Relaxed structures from a DFT study of the reaction Zn(CH3)2(g) + H* → ZnCH3* + CH4(g) (exchange with a surface group; the molecule's C atom bonds to the surface group's H atom, and the rest of the molecule stays on the surface) at a surface P atom on H-covered In0.5Ga0.5P(001)-2×2

They can include metastable forms and reference structures, such as a clean host or a free molecule. Learned potentials proposed many of the starting structures, and made any amorphous part.

A slab (C2Ga12H22In12P32Zn), relaxed in r2SCAN+rVV10 with the first 28 atoms held:
81
Lattice="11.3226 0 0 0 11.3226 0 0 0 27.5" pbc="T T F"
H 0.646 0.646 6
H 6.308 0.646 6
H 2.184 2.184 6
H 7.846 2.184 6
H 5.015 5.015 6
H 10.676 5.015 6
H 0.646 6.308 6
H 6.308 6.308 6
H 2.184 7.846 6
H 7.846 7.846 6
H 5.015 10.676 6
H 10.676 10.676 6
P 1.415 1.415 6.929
P 7.077 1.415 6.929
P 4.246 4.246 6.929
P 9.907 4.246 6.929
P 1.415 7.077 6.929
P 7.077 7.077 6.929
P 4.246 9.907 6.929
P 9.907 9.907 6.929
Ga 2.831 0 8.344
In 8.492 0 8.344
Ga 0 2.831 8.344
Ga 5.661 2.831 8.344
In 2.831 5.661 8.344
Ga 8.492 5.661 8.344
In 0 8.492 8.344
In 5.661 8.492 8.344
P 4.236 1.456 9.662
P 1.405 4.131 9.732
P 7.234 4.105 9.65
P 9.933 1.562 9.809
P 9.795 7.075 9.767
P 4.152 7.181 9.824
P 1.478 10.017 9.767
P 7.12 9.901 9.85
Ga 0.029 0.093 11.001
Ga 2.854 2.808 11.006
In 5.744 5.636 10.992
Ga 8.579 8.594 11.09
In 5.692 0.084 11.327
Ga 8.549 2.89 11.285
In 0.005 5.633 11.255
In 2.84 8.629 11.437
P 1.501 1.391 12.285
P 4.223 4.164 12.336
P 7.151 7.231 12.338
P 9.981 10.011 12.313
P 7.182 1.57 12.821
P 9.84 4.251 12.782
P 1.464 7.012 12.888
P 4.372 9.933 12.989
Ga 5.468 2.968 13.93
Ga 3.119 5.567 13.876
Ga 5.83 8.312 13.926
Ga 8.757 11.303 13.875
In 0.093 2.648 13.98
In 8.476 5.979 14.082
In 11.146 8.592 14.137
In 2.841 0.294 14.154
P 7.711 9.378 15.022
P 2.252 3.676 15.141
P 6.331 4.929 15.07
P 4.824 6.557 15.207
P 0.668 10.74 15.309
P 10.323 0.882 15.444
P 3.867 2.171 15.51
P 9.228 7.851 15.649
H 2.223 8.229 16.052
H 1.129 6.839 16.185
H 7.304 9.847 16.295
H 6.494 4.587 16.433
H 1.957 4.077 16.468
C 1.839 7.467 16.738
H 0.9 10.432 16.668
Zn 3.295 6.351 17.416
H 1.278 7.965 17.532
H 4.448 4.177 18.05
C 4.328 5.154 18.529
H 5.328 5.56 18.702
H 3.86 4.989 19.502

A slab (C2Ga12H22In12P32Zn), relaxed in r2SCAN+rVV10 with the first 28 atoms held:
81
Lattice="11.3226 0 0 0 11.3226 0 0 0 27.5" pbc="T T F"
H 0.646 0.646 6
H 6.308 0.646 6
H 2.184 2.184 6
H 7.846 2.184 6
H 5.015 5.015 6
H 10.676 5.015 6
H 0.646 6.308 6
H 6.308 6.308 6
H 2.184 7.846 6
H 7.846 7.846 6
H 5.015 10.676 6
H 10.676 10.676 6
P 1.415 1.415 6.929
P 7.077 1.415 6.929
P 4.246 4.246 6.929
P 9.907 4.246 6.929
P 1.415 7.077 6.929
P 7.077 7.077 6.929
P 4.246 9.907 6.929
P 9.907 9.907 6.929
Ga 2.831 0 8.344
In 8.492 0 8.344
Ga 0 2.831 8.344
Ga 5.661 2.831 8.344
In 2.831 5.661 8.344
Ga 8.492 5.661 8.344
In 0 8.492 8.344
In 5.661 8.492 8.344
P 4.234 1.459 9.661
P 1.407 4.129 9.736
P 7.234 4.104 9.651
P 9.934 1.563 9.809
P 9.799 7.072 9.768
P 4.151 7.182 9.824
P 7.118 9.902 9.847
P 1.477 10.017 9.767
Ga 0.039 0.103 11.002
Ga 2.851 2.803 11.015
In 5.743 5.635 10.991
Ga 8.575 8.591 11.082
In 5.689 0.085 11.322
Ga 8.549 2.889 11.286
In 0.004 5.628 11.261
In 2.846 8.635 11.437
P 1.521 1.372 12.302
P 4.22 4.168 12.339
P 7.154 7.228 12.334
P 9.963 10.029 12.297
P 7.174 1.572 12.821
P 9.844 4.241 12.786
P 1.466 7.018 12.893
P 4.38 9.937 12.982
Ga 5.461 2.969 13.935
Ga 3.109 5.564 13.882
Ga 5.825 8.304 13.917
Ga 8.743 11.305 13.878
In 0.096 2.63 13.979
In 8.475 5.969 14.078
In 11.124 8.611 14.086
In 2.86 0.272 14.203
P 7.713 9.365 15.026
P 2.24 3.682 15.139
P 6.326 4.931 15.071
P 4.817 6.557 15.207
P 0.665 10.73 15.31
P 10.315 0.867 15.445
P 3.862 2.187 15.525
P 9.244 7.844 15.63
H 3.143 9.12 16.087
H 7.322 9.831 16.306
H 4.471 10.274 16.322
H 6.5 4.597 16.434
H 1.949 4.106 16.458
H 0.886 10.407 16.667
C 3.875 9.496 16.811
Zn 5.05 8.062 17.425
H 3.335 9.972 17.633
H 7.239 6.861 17.899
C 6.313 7.024 18.458
H 5.892 6.042 18.694
H 6.578 7.511 19.4

A slab (C2Ga12H22In12P32Zn), relaxed in r2SCAN+rVV10 with the first 28 atoms held:
81
Lattice="11.3226 0 0 0 11.3226 0 0 0 27.5" pbc="T T F"
H 0.646 0.646 6
H 6.308 0.646 6
H 2.184 2.184 6
H 7.846 2.184 6
H 5.015 5.015 6
H 10.676 5.015 6
H 0.646 6.308 6
H 6.308 6.308 6
H 2.184 7.846 6
H 7.846 7.846 6
H 5.015 10.676 6
H 10.676 10.676 6
P 1.415 1.415 6.929
P 7.077 1.415 6.929
P 4.246 4.246 6.929
P 9.907 4.246 6.929
P 1.415 7.077 6.929
P 7.077 7.077 6.929
P 4.246 9.907 6.929
P 9.907 9.907 6.929
Ga 2.831 0 8.344
In 8.492 0 8.344
Ga 0 2.831 8.344
Ga 5.661 2.831 8.344
In 2.831 5.661 8.344
Ga 8.492 5.661 8.344
In 0 8.492 8.344
In 5.661 8.492 8.344
P 4.235 1.457 9.667
P 1.408 4.129 9.732
P 7.235 4.104 9.65
P 9.934 1.562 9.804
P 9.799 7.071 9.771
P 4.151 7.181 9.821
P 7.118 9.903 9.848
P 1.477 10.018 9.77
Ga 0.036 0.104 10.999
Ga 2.852 2.808 11.016
In 5.74 5.633 10.989
Ga 8.57 8.588 11.083
In 5.696 0.085 11.331
Ga 8.556 2.889 11.281
In 0.005 5.62 11.261
In 2.846 8.628 11.437
P 1.487 1.407 12.3
P 4.222 4.17 12.341
P 7.136 7.236 12.332
P 9.962 10.028 12.295
P 7.188 1.577 12.823
P 9.848 4.23 12.786
P 1.48 6.996 12.89
P 4.38 9.926 12.986
Ga 5.474 2.977 13.931
Ga 3.143 5.568 13.91
Ga 5.806 8.282 13.941
Ga 8.756 11.31 13.884
In 0.098 2.655 14.041
In 8.455 5.946 14.05
In 2.859 0.299 14.135
In 11.154 8.602 14.054
P 7.688 9.391 15.015
P 6.303 4.954 15.087
P 2.27 3.671 15.159
P 4.795 6.583 15.274
P 0.698 10.705 15.288
P 10.343 0.837 15.465
P 3.885 2.162 15.507
P 9.228 7.864 15.564
H 10.934 5.285 16.062
H 9.769 3.957 16.244
H 7.32 9.832 16.309
H 6.502 4.579 16.437
H 1.989 4.075 16.484
H 0.932 10.366 16.641
C 10.247 4.796 16.762
Zn 8.889 6.006 17.481
H 10.846 4.362 17.569
H 6.64 7.111 17.876
C 7.459 6.782 18.522
H 7.823 7.66 19.063
H 7.048 6.082 19.253

A slab (CGa12H18In12P32Zn), relaxed in r2SCAN+rVV10 with the first 28 atoms held:
76
Lattice="11.3226 0 0 0 11.3226 0 0 0 27.5" pbc="T T F"
H 0.646 0.646 6
H 6.308 0.646 6
H 2.184 2.184 6
H 7.846 2.184 6
H 5.015 5.015 6
H 10.676 5.015 6
H 0.646 6.308 6
H 6.308 6.308 6
H 2.184 7.846 6
H 7.846 7.846 6
H 5.015 10.676 6
H 10.676 10.676 6
P 1.415 1.415 6.929
P 7.077 1.415 6.929
P 4.246 4.246 6.929
P 9.907 4.246 6.929
P 1.415 7.077 6.929
P 7.077 7.077 6.929
P 4.246 9.907 6.929
P 9.907 9.907 6.929
Ga 2.831 0 8.344
In 8.492 0 8.344
Ga 0 2.831 8.344
Ga 5.661 2.831 8.344
In 2.831 5.661 8.344
Ga 8.492 5.661 8.344
In 0 8.492 8.344
In 5.661 8.492 8.344
P 4.237 1.457 9.662
P 1.399 4.134 9.731
P 7.237 4.104 9.65
P 9.939 1.562 9.808
P 9.799 7.072 9.77
P 4.152 7.184 9.823
P 7.121 9.898 9.85
P 1.481 10.015 9.769
Ga 0.039 0.097 10.998
Ga 2.85 2.812 10.998
In 5.75 5.641 10.99
Ga 8.573 8.584 11.089
In 5.697 0.084 11.326
Ga 8.559 2.889 11.283
In 0.001 5.63 11.269
In 2.848 8.632 11.441
P 1.513 1.389 12.291
P 4.209 4.18 12.312
P 7.156 7.22 12.348
P 9.967 10.026 12.296
P 7.19 1.573 12.812
P 9.841 4.241 12.799
P 1.471 7.012 12.891
P 4.391 9.929 12.99
Ga 5.498 3.023 13.882
Ga 3.146 5.586 13.883
Ga 5.824 8.283 13.937
Ga 8.754 11.304 13.879
In 0.104 2.638 13.989
In 8.449 5.948 14.109
In 11.123 8.596 14.076
In 2.868 0.294 14.156
P 7.715 9.371 15.016
P 2.268 3.69 15.133
P 6.325 4.908 15.137
P 4.807 6.569 15.249
P 0.693 10.713 15.293
P 10.343 0.856 15.45
P 3.903 2.2 15.483
P 9.243 7.85 15.629
H 7.323 9.839 16.293
H 1.984 4.097 16.46
H 0.92 10.384 16.65
Zn 5.804 4.282 17.231
C 5.344 3.863 19.041
H 4.268 3.957 19.191
H 5.63 2.831 19.251
H 5.854 4.519 19.745
